Relaxed structures: In0.25Ga0.75As0.125P0.875/Al0.3125Ga0.6875P on GaAs0.25P0.75(001)

Each layer is strained to the substrate's lattice, and an alloy is one quasirandom cell.

Bulk In0.25Ga0.75As0.125P0.875, strained in its (001) plane (2 As, 12 Ga, 4 In and 14 P atoms), relaxed in r2SCAN+rVV10:
32
Lattice="7.7626 0 0 0 7.7626 0 0 0 11.304" pbc="T T T"
Ga 3.906 0.011 0.742
In 7.745 0.022 0.738
Ga 3.901 3.87 0.732
In 7.751 3.855 0.73
P 5.726 0.001 2.215
P 2.054 3.886 2.173
P 5.715 3.873 2.196
P 2.041 7.756 2.194
Ga 5.735 1.943 3.515
Ga 2.039 1.953 3.524
Ga 1.994 5.805 3.558
Ga 5.772 5.811 3.551
As 7.749 2.017 4.827
P 7.755 5.744 4.847
P 3.906 1.934 4.962
P 3.891 5.833 4.981
Ga 3.904 0.016 6.341
Ga 3.935 3.872 6.297
Ga 7.692 3.909 6.321
In 7.741 7.736 6.377
As 1.95 3.803 7.664
P 2.058 0.09 7.755
P 5.79 3.891 7.754
P 5.703 7.756 7.845
Ga 1.999 1.925 9.188
Ga 5.774 1.958 9.157
In 1.996 5.842 9.208
Ga 5.747 5.806 9.173
P 0.001 1.934 10.423
P 7.649 5.824 10.515
P 3.894 1.95 10.635
P 3.977 5.815 10.725

A superlattice of the two layers (9 Al, 3 As, 33 Ga, 6 In and 45 P atoms), relaxed in r2SCAN:
96
Lattice="7.7626 0 0 0 7.7626 0 0 0 33.164" pbc="T T T"
Ga 3.873 3.897 0.726
In 0.005 3.883 0.767
Ga 3.868 7.745 0.756
In 0.009 7.76 0.765
P 2.061 3.893 2.209
P 5.7 3.898 2.185
P 2.04 7.748 2.243
P 5.717 7.74 2.2
Ga 5.726 1.943 3.49
Ga 2.04 1.956 3.546
Ga 1.994 5.803 3.596
Ga 5.765 5.812 3.569
As 7.735 2.018 4.826
P 7.747 5.743 4.867
P 3.916 1.934 4.968
P 3.893 5.833 5.007
Ga 3.938 3.868 6.31
Ga 7.686 3.905 6.331
Ga 3.907 0.02 6.354
In 7.739 7.742 6.389
As 1.95 3.799 7.672
P 2.06 0.091 7.768
P 5.791 3.889 7.766
P 5.703 7.756 7.859
Ga 2.002 1.925 9.201
Ga 5.775 1.959 9.166
In 1.998 5.838 9.221
Ga 5.749 5.803 9.182
P 0 1.935 10.428
P 7.646 5.825 10.525
P 3.899 1.956 10.647
P 3.983 5.808 10.741
Ga 3.915 0.013 12.047
In 7.737 0.027 12.047
In 7.749 3.852 12.038
Ga 3.908 3.867 12.067
P 5.723 0.013 13.537
P 2.038 3.883 13.488
P 5.734 3.863 13.533
P 2.044 7.758 13.477
Ga 2.023 1.938 14.821
Ga 1.98 5.821 14.846
Ga 5.744 1.94 14.871
Ga 5.789 5.817 14.866
As 0.015 1.937 16.202
P 0.009 5.827 16.18
P 3.869 1.941 16.277
P 3.877 5.822 16.253
Al 0.007 3.931 17.59
Ga 3.875 3.891 17.608
Al 0.007 7.717 17.599
Al 3.878 7.754 17.609
P 5.828 3.89 18.947
P 5.827 7.752 18.948
P 1.937 3.893 18.958
P 1.94 7.751 18.958
Ga 1.938 1.942 20.303
Al 5.827 1.941 20.293
Ga 1.948 5.82 20.322
Ga 5.82 5.819 20.313
P 3.885 1.941 21.647
P 7.762 1.942 21.652
P 0 5.821 21.658
P 3.886 5.822 21.667
Ga 0.003 0 23.003
Ga 3.882 0.003 23.008
Ga 0.003 3.882 23.003
Ga 3.882 3.879 23.008
P 1.94 0.001 24.355
P 5.827 0.001 24.353
P 1.938 3.88 24.353
P 5.827 3.88 24.351
Al 1.935 1.943 25.705
Ga 5.828 1.942 25.701
Ga 1.937 5.82 25.699
Ga 5.829 5.82 25.7
P 3.883 1.941 27.039
P 3.882 5.823 27.037
P 0 1.942 27.07
P 0.002 5.821 27.069
Al 3.885 0 28.384
Al 7.76 0 28.424
Ga 3.884 3.884 28.383
Al 7.759 3.881 28.426
P 1.965 0.002 29.748
P 5.799 0.001 29.756
P 1.966 3.878 29.752
P 5.797 3.879 29.762
Ga 1.985 1.939 31.11
Al 5.781 1.937 31.118
Ga 1.978 5.823 31.098
Ga 5.784 5.823 31.109
P 0.004 1.941 32.365
P 0.005 5.82 32.361
P 3.878 1.933 32.547
P 3.874 5.828 32.518
